Relaxed crystal structures

Bi7V24SbO72 (C2), relaxed in r2SCAN:
{"group": "C2", "cell": {"a": 15, "b": 18.015, "c": 13.977, "beta": 122.34}, "sites": [["Bi", "2a", 0, 0, 0], ["Bi", "2a", 0, 0.4996, 0], ["Bi", "2b", 0, 0.3721, 0.5], ["Bi", "4c", 0.2411, 0.7507, 0.4986], ["Bi", "4c", 0.2492, 0.6241, 0.9985], ["V", "2a", 0, 0.1912, 0], ["V", "2a", 0, 0.6909, 0], ["V", "2b", 0, 0.1845, 0.5], ["V", "2b", 0, 0.6817, 0.5], ["V", "4c", 0.0706, 0.0492, 0.6732], ["V", "4c", 0.0732, 0.5463, 0.676], ["V", "4c", 0.1024, 0.8259, 0.1771], ["V", "4c", 0.1042, 0.3264, 0.1754], ["V", "4c", 0.145, 0.5763, 0.3234], ["V", "4c", 0.147, 0.0775, 0.3241], ["V", "4c", 0.1776, 0.2974, 0.8237], ["V", "4c", 0.1787, 0.7968, 0.8252], ["V", "4c", 0.2483, 0.9327, 0.9977], ["V", "4c", 0.2483, 0.9418, 0.5016], ["Sb", "2b", 0, 0.8854, 0.5], ["O", "4c", 0.017, 0.7494, 0.1107], ["O", "4c", 0.019, 0.249, 0.1119], ["O", "4c", 0.045, 0.4095, 0.1272], ["O", "4c", 0.0455, 0.9092, 0.1268], ["O", "4c", 0.06, 0.5592, 0.3709], ["O", "4c", 0.0606, 0.0662, 0.3722], ["O", "4c", 0.0754, 0.2377, 0.4748], ["O", "4c", 0.0762, 0.7322, 0.4706], ["O", "4c", 0.0756, 0.9641, 0.6199], ["O", "4c", 0.0808, 0.5706, 0.1859], ["O", "4c", 0.0828, 0.0696, 0.1869], ["O", "4c", 0.0835, 0.4636, 0.6271], ["O", "4c", 0.0926, 0.6234, 0.6101], ["O", "4c", 0.0944, 0.1256, 0.6122], ["O", "4c", 0.1022, 0.1382, 0.0258], ["O", "4c", 0.102, 0.3052, 0.6865], ["O", "4c", 0.1024, 0.6381, 0.0264], ["O", "4c", 0.1082, 0.8012, 0.6888], ["O", "4c", 0.1441, 0.0533, 0.8097], ["O", "4c", 0.1439, 0.8905, 0.4756], ["O", "4c", 0.1471, 0.5537, 0.8134], ["O", "4c", 0.1506, 0.3886, 0.474], ["O", "4c", 0.1552, 0.8754, 0.8858], ["O", "4c", 0.1599, 0.374, 0.8914], ["O", "4c", 0.1628, 0.8195, 0.3146], ["O", "4c", 0.1684, 0.2141, 0.8721], ["O", "4c", 0.1691, 0.7135, 0.8749], ["O", "4c", 0.1707, 0.3201, 0.3128], ["O", "4c", 0.1725, 0.9857, 0.0244], ["O", "4c", 0.1748, 0.4857, 0.0275], ["O", "4c", 0.1876, 0.3125, 0.125], ["O", "4c", 0.1904, 0.8108, 0.133], ["O", "4c", 0.2019, 0.6597, 0.3736], ["O", "4c", 0.2069, 0.16, 0.3715], ["O", "4c", 0.2301, 0.9999, 0.3902], ["O", "4c", 0.2324, 0.5001, 0.3868]]}
